Relaxed structures from a DFT study of these cases:
- a regular Si-Si bond with added Cl near the interface of SiO2 on Si(001) (model 2)
- a regular Si-Si bond near the interface of SiO2 on Si(001) (model 2)

They can include metastable forms and reference structures, such as a clean host or a free molecule. Learned potentials proposed many of the starting structures, and made any amorphous part.

A periodic cell (ClH6O84Si167, charge -1), relaxed in r2SCAN:
258
Lattice="12.1738 0 0 0 12.1738 0 0.0833 -0.0539 29.9199" pbc="T T T"
H 12.123 8.204 0.058
Si 9.064 6.984 0.194
Si 7.013 10.771 0.544
Si 4.086 5.257 0.65
O 7.84 7.947 0.671
Si 0.911 0.419 0.819
O 8.616 5.588 0.885
O 3.835 6.81 1.04
H 3.511 1.256 1.087
Si 10.037 3.021 1.085
Si 11.157 7.777 1.087
O 2.025 11.435 1.136
Si 4.896 1.785 1.2
Si 12.173 4.108 1.22
Si 10.888 11.655 1.263
Si 7.297 8.861 1.941
O 2.962 9.114 1.874
Si 6.122 0.078 2.208
Si 8.714 4.618 2.207
Si 1.11 2.348 2.295
Si 4.712 3.777 2.36
Si 3.517 7.662 2.399
Si 2.492 10.578 2.45
Si 9.894 1.166 2.477
Si 12.035 6.084 2.458
Si 10.973 9.669 2.468
Si 6.716 4.3 3.517
Si 5.561 8.017 3.496
Si 7.902 0.683 3.633
Si 9.008 9.21 3.621
Si 4.329 11.516 3.607
Si 2.934 3.023 3.672
Si 1.775 6.694 3.697
Si 10.245 5.482 3.808
Si 0.615 10.244 3.825
Si 11.619 1.831 3.87
Si 6.103 6.146 4.889
Si 3.652 1.183 4.969
Si 7.284 2.506 4.98
Si 2.366 4.856 5.044
Si 9.611 7.369 5.041
Si 4.911 9.732 5.005
Si 8.464 11.017 5.016
Si 10.942 3.679 5.149
Si 0.022 12.128 5.126
Si 1.195 8.449 5.16
Si 5.461 1.853 6.342
Si 4.263 5.498 6.302
Si 1.868 0.588 6.412
Si 9.083 3.061 6.421
Si 7.826 6.725 6.401
Si 11.474 7.91 6.427
Si 3.073 9.117 6.393
Si 6.673 10.378 6.397
Si 10.307 11.567 6.401
Si 0.589 4.294 6.478
Si 6.064 0.031 7.73
Si 4.852 3.678 7.713
Si 3.643 7.295 7.732
Si 9.709 1.222 7.761
Si 1.223 2.424 7.766
Si 8.468 4.897 7.765
Si 12.113 6.113 7.813
Si 7.246 8.552 7.764
Si 10.91 9.754 7.774
Si 2.456 10.944 7.766
Si 7.886 0.607 9.103
Si 11.558 1.806 9.116
Si 3.037 3.061 9.117
Si 6.652 4.274 9.126
Si 1.802 6.741 9.118
Si 5.421 7.943 9.119
Si 9.078 9.148 9.116
Si 0.595 10.361 9.106
Si 4.26 11.599 9.117
Si 10.29 5.486 9.151
Si 12.172 -0.014 10.506
Si 3.633 1.225 10.498
Si 7.248 2.407 10.462
Si 10.921 3.627 10.464
Si 2.41 4.901 10.455
Si 6.041 6.129 10.467
Si 9.692 7.346 10.479
Si 1.196 8.567 10.501
Si 4.833 9.781 10.485
Si 8.502 10.975 10.485
Si 9.088 2.969 11.792
Si 0.579 4.282 11.796
Si 4.226 5.513 11.833
Si 7.856 6.77 11.816
Si 11.512 7.97 11.843
Si 6.663 10.399 11.825
Si 1.825 0.59 11.888
Si 5.442 1.827 11.878
Si 3.01 9.217 11.871
Si 10.345 11.527 11.866
Si 8.425 4.846 13.015
Si 12.088 6.11 13.124
Si 9.715 1.162 13.207
Si 1.226 2.473 13.152
Si 4.841 3.686 13.204
Si 3.633 7.37 13.16
Si 7.313 8.634 13.203
Si 6.003 -0.023 13.252
Si 10.955 9.745 13.325
Si 2.393 10.965 13.368
Si 10.185 5.445 14.361
Si 1.742 6.791 14.419
Si 11.58 1.862 14.475
Si 6.712 4.294 14.501
Si 5.486 7.998 14.5
Si 7.862 0.525 14.56
Si 3.021 3.088 14.56
Si 9.101 9.182 14.691
Si 0.566 10.342 14.8
Si 4.24 11.546 14.751
Si 10.951 3.723 15.737
Si 2.445 5.038 15.75
Si 7.413 2.453 15.79
Si 6.324 6.23 15.788
Si 9.373 7.109 15.805
Si 12.142 0.169 16.003
Si 3.655 1.316 16.003
Si 1.082 8.348 16.087
Si 4.801 9.605 16.107
Si 8.466 11.006 16.14
O 7.845 6.676 16.403
Si 0.436 4.871 17.013
Si 4.206 6.092 16.996
Si 9.361 2.631 17.122
Si 11.446 7 17.09
Si 10.091 0.293 17.217
Si 5.609 2.048 17.174
Si 3.184 8.256 17.35
Si 1.812 0.781 17.389
Si 6.683 10.034 17.52
O 5.487 3.474 17.953
O 0.427 3.61 18.091
H 2.207 11.717 18.111
O 6.054 0.968 18.306
O 9.077 3.339 18.601
Si 4.311 4.419 18.579
O 11.067 7.355 18.648
O 3.072 3.382 18.734
O 10.603 9.938 18.747
Si 1.599 2.72 18.757
Cl 1.627 6.062 18.902
O 3.134 8.69 18.947
Si 5.994 11.696 19.013
Si 10.666 11.487 19.248
O 6.334 7.079 19.427
Si 7.169 8.496 19.36
Si 10.351 8.518 19.481
O 8.764 8.224 19.582
O 4.502 11.511 19.632
O 12.158 11.82 19.834
O 4.841 4.925 20.029
Si 9.129 3.093 20.199
O 1.161 2.636 20.312
O 7.025 11.703 20.268
Si 3.056 8.366 20.542
O 9.651 11.669 20.511
O 8.294 1.773 20.581
O 10.671 2.84 20.61
Si 5.439 6.32 20.575
H 6.688 9.232 20.552
O 11.085 8.631 20.913
O 2.344 0.018 20.957
Si 8.283 0.216 20.995
O 8.465 4.319 21.042
O 4.192 7.28 20.991
Si 3.711 11.313 21.022
O 1.572 8.034 21.102
Si 0.754 12.069 21.247
Si 12.095 2.638 21.336
O 3.427 9.756 21.285
Si 0.096 7.89 21.731
O 6.429 5.883 21.802
O 11.826 6.333 21.776
O 0.068 1.162 22.006
Si 7.429 4.682 22.249
O 0.608 10.816 22.233
O 4.641 11.801 22.251
H 8.157 0.063 22.446
O 12.223 3.772 22.461
O 6.616 3.333 22.678
Si 12.024 5.281 22.97
O 12.213 8.554 23.234
O 8.237 5.149 23.586
Si 12.182 10.142 23.553
O 1.174 5.771 23.739
Si 4.614 0.046 23.796
O 10.689 10.73 23.791
O 4.951 1.617 23.855
O 10.8 5.385 24.012
Si 6.158 2.653 24.076
O 3.14 11.92 24.409
Si 9.441 4.804 24.618
O 5.698 11.441 24.693
O 7.388 1.859 24.788
O 9.621 3.193 24.775
O 0.942 10.497 24.848
O 8.193 10.667 24.808
O 5.527 6.414 24.924
O 5.607 3.813 25.044
O 3.238 5.111 25.048
O 6.292 8.915 24.967
Si 9.724 11.1 25.033
O 9.701 0.542 25.242
Si 1.665 5.386 25.208
Si 8.872 1.925 25.442
Si 6.716 10.414 25.384
Si 4.765 5.098 25.491
Si 2.354 10.992 25.467
O 0.91 4.005 25.643
Si 6.003 7.624 25.877
O 3.261 9.734 25.916
O 9.198 5.494 26.067
O 1.341 6.627 26.204
O 10.298 10.172 26.228
O 2.837 2.49 26.507
H 3.128 1.586 26.649
O 7.34 7.248 26.703
O 0.347 1.55 26.848
Si 1.29 2.896 26.762
O 2.125 11.855 26.83
O 4.827 7.938 26.944
O 8.748 2.22 27.026
O 6.663 10.54 27.017
O 4.8 5.189 27.102
Si 8.278 6.063 27.27
Si 3.698 9.017 27.311
O 11.994 8.465 27.479
Si 1.089 7.421 27.593
Si 11.113 9.838 27.569
Si 0.848 0.226 27.674
O 7.351 4.848 27.812
O 12.032 11.148 27.85
O 2.397 8.315 27.966
O 5.549 2.929 28.062
O 1.1 3.664 28.157
Si 5.808 4.519 28.153
O 5.458 0.308 28.259
O 4.384 10.079 28.337
Si 5.806 10.885 28.378
O 9.335 0.14 28.471
Si 8.881 1.697 28.532
O 9.155 6.67 28.498
O 0.896 6.263 28.724
O 9.997 9.77 28.767
Si 5.874 1.682 29.032
O 1.244 0.735 29.16
O 7.473 1.716 29.321
Si 1.29 4.772 29.295
O 9.863 2.65 29.393
O 5.477 5.132 29.607
Si 9.39 11.091 29.577
O 2.862 4.723 29.737

A periodic cell (ClH6O84Si167, net moment 1 μB), relaxed in r2SCAN:
258
Lattice="12.1738 0 0 0 12.1738 0 0.0833 -0.0539 29.9199" pbc="T T T"
H 12.114 8.178 0.042
Si 9.066 6.961 0.215
Si 7.023 10.752 0.532
Si 4.102 5.254 0.654
O 7.845 7.939 0.666
Si 0.942 0.406 0.783
O 8.601 5.58 0.92
O 3.853 6.804 1.047
H 3.536 1.24 1.09
Si 10.058 3.011 1.076
Si 11.163 7.763 1.088
O 2.048 11.425 1.132
Si 4.921 1.768 1.201
Si 0.017 4.107 1.212
Si 10.91 11.646 1.232
Si 7.309 8.853 1.939
O 2.983 9.106 1.877
Si 6.147 0.061 2.202
Si 8.731 4.593 2.222
Si 1.133 2.337 2.271
Si 4.736 3.765 2.355
Si 3.535 7.655 2.405
Si 2.512 10.571 2.447
Si 9.92 1.151 2.462
Si 12.051 6.075 2.458
Si 10.992 9.667 2.453
Si 6.735 4.282 3.524
Si 5.582 8.008 3.498
Si 7.929 0.671 3.623
Si 9.029 9.201 3.612
Si 4.351 11.507 3.604
Si 2.953 3.012 3.66
Si 1.792 6.684 3.696
Si 10.267 5.466 3.812
Si 0.632 10.234 3.818
Si 11.647 1.818 3.853
Si 6.126 6.136 4.888
Si 3.673 1.175 4.962
Si 7.305 2.487 4.979
Si 2.389 4.844 5.037
Si 9.632 7.36 5.034
Si 4.932 9.724 5.006
Si 8.486 11.006 5.009
Si 10.97 3.661 5.142
Si 0.043 12.118 5.118
Si 1.213 8.44 5.156
Si 5.481 1.841 6.338
Si 4.286 5.489 6.297
Si 1.889 0.579 6.404
Si 9.109 3.046 6.415
Si 7.851 6.717 6.397
Si 11.493 7.9 6.423
Si 3.092 9.107 6.388
Si 6.697 10.372 6.395
Si 10.328 11.557 6.394
Si 0.612 4.282 6.472
Si 6.087 0.024 7.73
Si 4.88 3.671 7.707
Si 3.664 7.284 7.729
Si 9.731 1.209 7.757
Si 1.245 2.414 7.759
Si 8.498 4.886 7.756
Si 12.134 6.101 7.806
Si 7.27 8.545 7.761
Si 10.929 9.744 7.767
Si 2.475 10.934 7.758
Si 7.91 0.599 9.105
Si 11.58 1.799 9.11
Si 3.062 3.057 9.104
Si 6.686 4.26 9.118
Si 10.313 5.478 9.149
Si 1.822 6.729 9.113
Si 5.444 7.933 9.114
Si 9.101 9.14 9.114
Si 0.613 10.354 9.096
Si 4.28 11.585 9.11
Si 12.194 -0.019 10.497
Si 3.663 1.223 10.478
Si 7.286 2.402 10.468
Si 10.939 3.618 10.462
Si 2.428 4.887 10.452
Si 6.075 6.115 10.452
Si 9.714 7.338 10.479
Si 1.212 8.56 10.487
Si 4.857 9.77 10.48
Si 8.525 10.967 10.485
Si 9.119 2.973 11.817
Si 0.589 4.273 11.796
Si 4.26 5.489 11.809
Si 7.876 6.761 11.817
Si 11.533 7.975 11.839
Si 6.688 10.382 11.825
Si 1.856 0.597 11.862
Si 5.473 1.802 11.863
Si 3.024 9.207 11.854
Si 10.37 11.527 11.861
Si 8.44 4.85 13.042
Si 1.235 2.459 13.147
Si 12.082 6.106 13.116
Si 3.665 7.347 13.119
Si 9.745 1.152 13.221
Si 4.868 3.656 13.178
Si 7.335 8.622 13.208
Si 10.97 9.744 13.325
Si 2.438 10.984 13.33
Si 6.049 12.139 13.252
Si 10.174 5.54 14.393
Si 1.777 6.756 14.361
Si 11.614 1.836 14.508
Si 3.051 3.039 14.532
Si 6.708 4.266 14.504
Si 5.489 7.971 14.483
Si 7.9 0.52 14.58
Si 9.13 9.168 14.704
Si 0.608 10.405 14.745
Si 4.286 11.516 14.736
Si 10.814 3.715 15.673
Si 2.513 5.01 15.705
Si 7.421 2.443 15.811
Si 6.248 6.186 15.776
Si 9.255 7.105 15.88
Si 1.287 8.429 15.928
Si 3.684 1.273 15.986
Si 12.182 0.166 16.097
Si 4.903 9.595 16.108
Si 8.514 11.004 16.157
O 7.721 6.652 16.449
Si 11.326 7.781 16.733
Si 0.518 4.431 16.788
Si 4.188 6.05 17.021
Si 5.612 1.995 17.168
Si 9.346 2.632 17.177
Si 10.108 0.279 17.314
Si 3.278 8.263 17.287
Si 1.94 0.625 17.451
Si 6.776 9.997 17.537
O 0.619 3.228 17.855
O 5.448 3.395 17.991
O 11.118 8.799 17.99
H 2.352 11.505 18.053
Cl 12.13 6.031 18.186
O 6.02 0.885 18.275
O 9.147 3.459 18.606
Si 4.351 4.389 18.641
Si 1.718 2.54 18.833
O 3.027 3.489 18.903
O 3.043 8.532 18.9
Si 6.051 11.64 19.037
O 8.924 7.849 19.224
Si 7.354 8.362 19.252
O 6.373 7.054 19.403
Si 10.262 8.754 19.361
Si 10.445 11.726 19.534
O 9.771 10.255 19.592
O 4.559 11.393 19.645
O 12.049 11.757 19.875
O 4.922 4.921 20.059
Si 9.067 3.241 20.213
O 1.031 2.671 20.284
O 7.105 11.776 20.27
O 7.981 2.076 20.487
Si 3.053 8.295 20.505
H 7.168 9.126 20.51
Si 5.504 6.334 20.587
O 11.244 8.354 20.552
O 10.566 2.853 20.704
O 9.677 0.224 20.796
O 2.326 -0.003 20.858
O 4.251 7.295 20.958
O 1.619 7.74 21.001
Si 3.678 11.26 20.992
Si 8.117 0.574 21.066
O 8.503 4.498 21.078
O 3.285 9.717 21.223
Si 0.746 12.03 21.232
Si 12.016 2.601 21.372
Si 0.115 7.72 21.593
O 11.81 6.181 21.73
O 6.446 5.955 21.856
O 0.079 1.122 21.998
O 0.656 10.764 22.195
O 4.591 11.722 22.233
Si 7.457 4.762 22.308
H 7.843 0.486 22.502
O 12.204 3.687 22.532
O 6.664 3.393 22.712
Si 12.019 5.213 22.996
O 12.16 8.482 23.035
Si 12.204 10.046 23.482
O 8.252 5.217 23.649
O 1.179 5.741 23.717
Si 4.612 0.011 23.775
O 5 1.576 23.759
O 10.726 10.662 23.751
O 10.818 5.382 24.047
Si 6.17 2.636 24.066
O 3.137 11.886 24.384
Si 9.46 4.792 24.648
O 5.713 11.402 24.647
O 9.619 3.174 24.709
O 7.391 1.849 24.802
O 1.002 10.321 24.76
O 8.22 10.656 24.752
O 5.605 6.374 24.92
O 5.556 3.756 25.047
O 3.267 5.168 25.003
O 6.351 8.884 24.951
Si 9.756 11.073 24.985
O 9.728 0.522 25.168
Si 1.687 5.377 25.192
Si 6.748 10.397 25.349
Si 8.901 1.902 25.405
Si 2.376 10.903 25.418
Si 4.783 5.094 25.47
O 0.999 3.962 25.624
O 3.341 9.675 25.841
Si 6.065 7.599 25.869
O 9.243 5.422 26.122
O 1.322 6.612 26.182
O 10.322 10.163 26.195
O 2.91 2.394 26.604
O 7.397 7.215 26.699
O 0.444 1.538 26.805
Si 1.381 2.886 26.782
O 2.082 11.683 26.798
O 4.886 7.906 26.932
O 8.83 2.209 26.987
O 6.702 10.539 26.98
O 4.772 5.165 27.086
H 3.635 2.669 27.175
Si 8.295 6.012 27.291
Si 3.748 8.992 27.262
O 12.027 8.492 27.474
Si 0.892 0.199 27.637
Si 1.108 7.427 27.57
Si 11.121 9.855 27.555
O 7.329 4.8 27.786
O 2.438 8.3 27.91
O 11.979 11.199 27.853
O 5.428 2.923 28.066
Si 5.784 4.512 28.147
O 5.511 0.298 28.245
O 1.129 3.672 28.156
O 4.42 10.068 28.284
Si 5.84 10.872 28.344
O 9.28 0.139 28.476
Si 8.895 1.712 28.508
O 9.158 6.61 28.527
O 0.927 6.275 28.712
O 9.988 9.767 28.737
Si 5.872 1.678 29.021
O 1.304 0.704 29.126
O 7.468 1.832 29.251
Si 1.307 4.786 29.292
O 9.891 2.637 29.384
O 5.486 5.139 29.596
Si 9.389 11.081 29.564
O 2.881 4.72 29.735

A periodic cell (ClH6O84Si167, charge +1), relaxed in HSE06:
258
Lattice="12.1738 0 0 0 12.1738 0 0.0833 -0.0539 29.9199" pbc="T T T"
H 12.101 8.16 0.06
Si 9.051 6.953 0.235
Si 7.032 10.749 0.543
Si 4.105 5.258 0.67
O 7.835 7.931 0.693
Si 0.941 0.404 0.809
O 8.598 5.578 0.951
H 3.535 1.233 1.149
Si 10.054 3.01 1.094
O 3.886 6.805 1.077
Si 11.148 7.755 1.106
Si 4.923 1.761 1.227
Si 0.009 4.106 1.228
O 2.051 11.432 1.161
Si 10.916 11.642 1.261
O 2.987 9.105 1.9
Si 7.309 8.854 1.955
Si 6.157 0.056 2.214
Si 8.735 4.59 2.245
Si 1.131 2.34 2.281
Si 4.744 3.764 2.365
Si 3.543 7.658 2.422
Si 9.926 1.15 2.48
Si 12.045 6.073 2.474
Si 10.994 9.659 2.471
Si 2.517 10.569 2.462
Si 6.737 4.278 3.538
Si 5.587 8.014 3.515
Si 7.934 0.668 3.634
Si 9.031 9.2 3.623
Si 4.36 11.504 3.611
Si 2.956 3.011 3.662
Si 1.793 6.683 3.701
Si 10.27 5.464 3.829
Si 0.635 10.229 3.828
Si 11.652 1.82 3.863
Si 6.13 6.135 4.891
Si 3.679 1.174 4.96
Si 7.308 2.484 4.985
Si 2.392 4.841 5.037
Si 9.634 7.36 5.041
Si 4.938 9.726 5.016
Si 8.491 11.004 5.015
Si 0.047 12.117 5.118
Si 10.975 3.66 5.151
Si 1.219 8.436 5.162
Si 5.484 1.838 6.337
Si 4.29 5.486 6.293
Si 1.895 0.577 6.398
Si 9.112 3.043 6.414
Si 7.853 6.714 6.398
Si 11.498 7.897 6.422
Si 3.098 9.106 6.39
Si 6.702 10.371 6.398
Si 10.334 11.553 6.391
Si 0.619 4.281 6.473
Si 6.09 0.023 7.725
Si 9.737 1.205 7.747
Si 4.884 3.669 7.7
Si 3.67 7.28 7.721
Si 1.253 2.41 7.752
Si 8.501 4.883 7.75
Si 12.14 6.099 7.802
Si 7.273 8.542 7.756
Si 10.936 9.742 7.762
Si 2.481 10.935 7.751
Si 7.916 0.597 9.09
Si 11.586 1.791 9.093
Si 3.069 3.051 9.095
Si 6.689 4.257 9.108
Si 10.317 5.473 9.137
Si 1.83 6.726 9.102
Si 5.447 7.931 9.104
Si 9.106 9.138 9.102
Si 0.621 10.352 9.086
Si 4.283 11.587 9.1
Si 10.942 3.607 10.438
Si 2.439 4.884 10.435
Si 6.077 6.112 10.437
Si 3.669 1.221 10.472
Si 7.288 2.396 10.45
Si 9.72 7.335 10.46
Si 1.225 8.556 10.473
Si 4.857 9.77 10.462
Si 8.528 10.965 10.465
Si 12.201 12.151 10.482
Si 1.861 0.587 11.848
Si 9.125 2.959 11.79
Si 0.598 4.253 11.76
Si 4.268 5.485 11.796
Si 7.882 6.761 11.794
Si 11.542 7.971 11.811
Si 3.034 9.204 11.842
Si 6.685 10.394 11.796
Si 10.371 11.528 11.837
Si 5.482 1.804 11.851
Si 8.441 4.84 13
Si 1.242 2.452 13.126
Si 12.113 6.092 13.064
Si 3.685 7.346 13.104
Si 9.742 1.143 13.204
Si 4.886 3.66 13.167
Si 7.326 8.63 13.165
Si 6.046 12.139 13.236
Si 10.987 9.751 13.287
Si 2.441 10.974 13.317
Si 10.207 5.485 14.324
Si 1.79 6.733 14.324
Si 11.621 1.813 14.477
Si 3.065 3.026 14.503
Si 6.738 4.268 14.492
Si 5.506 7.987 14.474
Si 7.894 0.523 14.562
Si 9.105 9.237 14.636
Si 0.601 10.407 14.727
Si 4.281 11.518 14.717
Si 10.832 3.688 15.647
Si 2.573 5.013 15.666
Si 6.339 6.217 15.745
Si 9.328 7.148 15.713
Si 7.43 2.442 15.801
Si 1.23 8.394 15.875
Si 3.686 1.271 15.968
Si 12.187 0.163 16.084
Si 4.87 9.597 16.09
Si 8.488 11.017 16.151
O 7.852 6.689 16.361
Si 0.573 4.384 16.713
Si 11.363 7.669 16.883
Si 4.243 6.057 16.995
Si 5.611 1.997 17.149
Si 9.356 2.624 17.166
Si 10.112 0.275 17.29
Si 3.238 8.236 17.272
Si 1.947 0.625 17.438
Si 6.741 10.003 17.537
O 0.649 3.208 17.8
O 5.444 3.399 17.961
H 2.36 11.503 18.031
O 11.167 8.693 18.11
O 6.012 0.884 18.249
Cl 12.094 5.965 18.17
O 9.158 3.45 18.588
Si 4.357 4.392 18.623
Si 1.728 2.542 18.818
O 3.025 3.505 18.867
O 3.008 8.484 18.877
Si 6.034 11.657 19.039
O 8.897 7.859 19.226
Si 7.331 8.385 19.267
O 6.335 7.094 19.418
Si 10.235 8.747 19.435
O 9.762 10.262 19.526
Si 10.447 11.728 19.512
O 4.548 11.419 19.649
O 12.043 11.746 19.866
O 4.918 4.931 20.033
O 1.016 2.704 20.247
Si 9.063 3.247 20.201
O 7.101 11.787 20.252
O 7.987 2.076 20.469
Si 3.015 8.284 20.492
H 7.166 9.167 20.514
Si 5.479 6.34 20.593
O 10.562 2.873 20.693
O 11.149 8.39 20.682
O 2.31 -0.009 20.845
O 9.671 0.219 20.762
O 8.482 4.503 21.049
O 4.2 7.272 20.951
O 1.562 7.776 20.972
Si 3.662 11.26 20.99
Si 8.117 0.578 21.052
O 3.276 9.711 21.175
Si 0.733 12.033 21.226
Si 12.015 2.625 21.353
Si 0.092 7.746 21.649
O 6.433 5.953 21.843
O 11.805 6.205 21.764
O 0.079 1.144 21.962
O 0.633 10.786 22.206
O 4.56 11.695 22.243
Si 7.453 4.764 22.297
H 7.855 0.482 22.486
O 12.21 3.706 22.509
O 6.666 3.397 22.703
Si 12.018 5.217 23.016
O 12.195 8.507 23.085
Si 12.21 10.076 23.513
O 8.265 5.216 23.623
O 5.02 1.563 23.724
O 1.173 5.738 23.738
Si 4.62 0.004 23.78
O 10.728 10.672 23.779
Si 6.165 2.64 24.054
O 10.815 5.368 24.061
O 3.159 11.905 24.419
O 5.731 11.392 24.629
O 9.602 3.185 24.742
Si 9.447 4.798 24.657
O 7.383 1.869 24.804
O 1.016 10.369 24.772
O 8.225 10.642 24.777
O 5.612 6.367 24.931
O 5.521 3.754 25.015
O 3.258 5.197 25.019
O 6.351 8.878 24.968
Si 9.752 11.079 25.01
O 9.706 0.528 25.174
Si 1.68 5.386 25.216
Si 8.885 1.907 25.424
Si 6.748 10.39 25.36
Si 2.385 10.932 25.448
Si 4.776 5.094 25.47
O 1 3.971 25.649
Si 6.054 7.594 25.884
O 3.332 9.695 25.873
O 9.212 5.447 26.118
O 1.302 6.618 26.198
O 10.33 10.184 26.221
O 2.904 2.4 26.609
O 7.372 7.217 26.733
O 0.44 1.553 26.842
Si 1.381 2.893 26.804
O 2.082 11.71 26.823
O 4.859 7.896 26.925
O 8.81 2.192 27.008
O 6.684 10.547 26.987
O 4.777 5.143 27.083
H 3.63 2.65 27.188
Si 8.277 6.014 27.307
Si 3.74 8.989 27.28
O 12.025 8.502 27.495
Si 1.099 7.432 27.586
Si 11.126 9.867 27.579
Si 0.891 0.212 27.666
O 7.321 4.794 27.795
O 2.431 8.298 27.923
O 11.988 11.205 27.878
O 5.421 2.911 28.087
O 1.151 3.683 28.177
Si 5.779 4.498 28.153
O 5.489 0.284 28.277
O 4.429 10.041 28.311
Si 5.835 10.864 28.359
O 9.291 0.146 28.515
Si 8.882 1.71 28.532
O 9.138 6.599 28.549
O 0.917 6.282 28.727
O 9.996 9.778 28.76
Si 5.859 1.665 29.039
O 1.297 0.707 29.157
O 7.453 1.809 29.268
Si 1.301 4.798 29.311
O 9.863 2.647 29.408
O 5.471 5.128 29.597
Si 9.397 11.084 29.59
O 2.862 4.745 29.786
